Relaxed crystal structures

Ag6V2O7 (R-3), relaxed in r2SCAN+rVV10:
{"group": "R-3", "cell": {"a": 8.224, "c": 11.445}, "sites": [["Ag", "18f", 0.1901, 0.2019, 0.0988], ["V", "6c", 0, 0, 0.345], ["O", "3b", 0, 0, 0.5], ["O", "18f", 0.21, 0.1801, 0.2984]]}

Ag3VO4 (R3m), relaxed in r2SCAN+rVV10:
{"group": "R3m", "cell": {"a": 8.581, "c": 5.096}, "sites": [["Ag", "9b", 0.1416, 0.8584, 0], ["V", "3a", 0, 0, 0.5827], ["O", "3a", 0, 0, 0.2464], ["O", "9b", 0.224, 0.776, 0.3686]]}

Na3VO4 (R3m), relaxed in r2SCAN+rVV10:
{"group": "R3m", "cell": {"a": 7.888, "c": 5.462}, "sites": [["Na", "9b", 0.142, 0.858, 0], ["V", "3a", 0, 0, 0.5883], ["O", "3a", 0, 0, 0.268], ["O", "9b", 0.2178, 0.7822, 0.3757]]}

LiAg2VO4 (I-4), relaxed in r2SCAN+rVV10:
{"group": "I-4", "cell": {"a": 4.944, "c": 8.437}, "sites": [["V", "2a", 0, 0, 0], ["Li", "2c", 0, 0.5, 0.25], ["Ag", "2b", 0, 0, 0.5], ["Ag", "2d", 0, 0.5, 0.75], ["O", "8g", 0.1636, 0.2334, 0.117]]}

LiAg2VO4 (P-42c), relaxed in r2SCAN+rVV10:
{"group": "P-42c", "cell": {"a": 5.631, "c": 6.466}, "sites": [["Li", "2e", 0, 0, 0], ["Ag", "4h", 0.5, 0.2492, 0.25], ["V", "2d", 0, 0.5, 0.25], ["O", "8n", 0.1601, 0.3098, 0.0928]]}

LiAg3VO4 (C2/m), relaxed in r2SCAN+rVV10:
{"group": "C2/m", "cell": {"a": 15.89, "b": 5.886, "c": 5.533, "beta": 106.64}, "sites": [["Li", "4i", 0.2125, 0, 0.1233], ["Ag", "4i", 0.0499, 0, 0.2517], ["Ag", "8j", 0.0833, 0.2536, 0.6797], ["V", "4i", 0.3168, 0, 0.7316], ["O", "4i", 0.2157, 0, 0.7718], ["O", "4i", 0.3135, 0, 0.4155], ["O", "8j", 0.1314, 0.2585, 0.1188]]}

Ag3CuVO4 (P-1), relaxed in r2SCAN+rVV10:
{"group": "P-1", "cell": {"a": 7.193, "b": 5.658, "c": 6.716, "alpha": 78.73, "beta": 72.97, "gamma": 79.41}, "sites": [["Ag", "2i", 0.294, 0.1406, -0.0916], ["Ag", "2i", -0.1663, 0.3615, 0.0681], ["Ag", "2i", 0.0095, -0.0683, 0.2342], ["V", "2i", 0.6961, 0.7421, 0.6571], ["Cu", "2i", 0.2985, 0.6637, 0.5211], ["O", "2i", 0.6261, 0.6712, 0.4463], ["O", "2i", 0.7904, 1.0194, 0.5619], ["O", "2i", 0.5036, 0.7712, 0.8752], ["O", "2i", 0.8741, 0.527, 0.7199]]}

KAg4VO4 (F-43m), relaxed in r2SCAN+rVV10:
{"group": "F-43m", "cell": {"a": 8.705}, "sites": [["K", "4a", 0, 0, 0], ["Ag", "16e", 0.6393, 0.6393, 0.6393], ["V", "4c", 0.25, 0.25, 0.25], ["O", "16e", 0.3643, 0.3643, 0.3643]]}

TlAg4VO4 (F-43m), relaxed in r2SCAN+rVV10:
{"group": "F-43m", "cell": {"a": 8.662}, "sites": [["Tl", "4a", 0, 0, 0], ["Ag", "16e", 0.6389, 0.6389, 0.6389], ["V", "4c", 0.25, 0.25, 0.25], ["O", "16e", 0.3647, 0.3647, 0.3647]]}

Ag4V2O7 (R-3), relaxed in r2SCAN+rVV10:
{"group": "R-3", "cell": {"a": 9.962, "c": 9.027}, "sites": [["Ag", "3a", 0, 0, 0], ["Ag", "9d", 0.5, 0, 0.5], ["V", "6c", 0, 0, 0.3046], ["O", "3b", 0, 0, 0.5], ["O", "18f", 0.1395, 0.1721, 0.2339]]}

LiAg2VO4 (Pc), relaxed in r2SCAN+rVV10:
{"group": "Pn", "cell": {"a": 6.906, "b": 5.398, "c": 5.553, "beta": 90.75}, "sites": [["V", "2a", 0.125, 0.8226, 0], ["Li", "2a", 0.3771, 0.3203, 0.0005], ["Ag", "2a", 0.6433, 0.7972, 1.0072], ["Ag", "2a", 0.8557, 0.3089, 1.0202], ["O", "2a", 0.0842, 0.7979, 0.3029], ["O", "2a", 0.4325, 0.3005, 0.3405], ["O", "2a", 0.1506, 0.1291, 0.9219], ["O", "2a", 0.3341, 0.6639, 0.9299]]}

LiAg2VO4 (C2/c), relaxed in r2SCAN+rVV10:
{"group": "C2/c", "cell": {"a": 11.513, "b": 4.289, "c": 9.687, "beta": 117.09}, "sites": [["Li", "4a", 0, 0, 0], ["Ag", "8f", 0.2615, 0.0254, 0.3896], ["V", "4e", 0, 0.4727, 0.25], ["O", "8f", 0.0878, 0.7047, 0.4077], ["O", "8f", 0.0993, 0.2444, 0.2011]]}
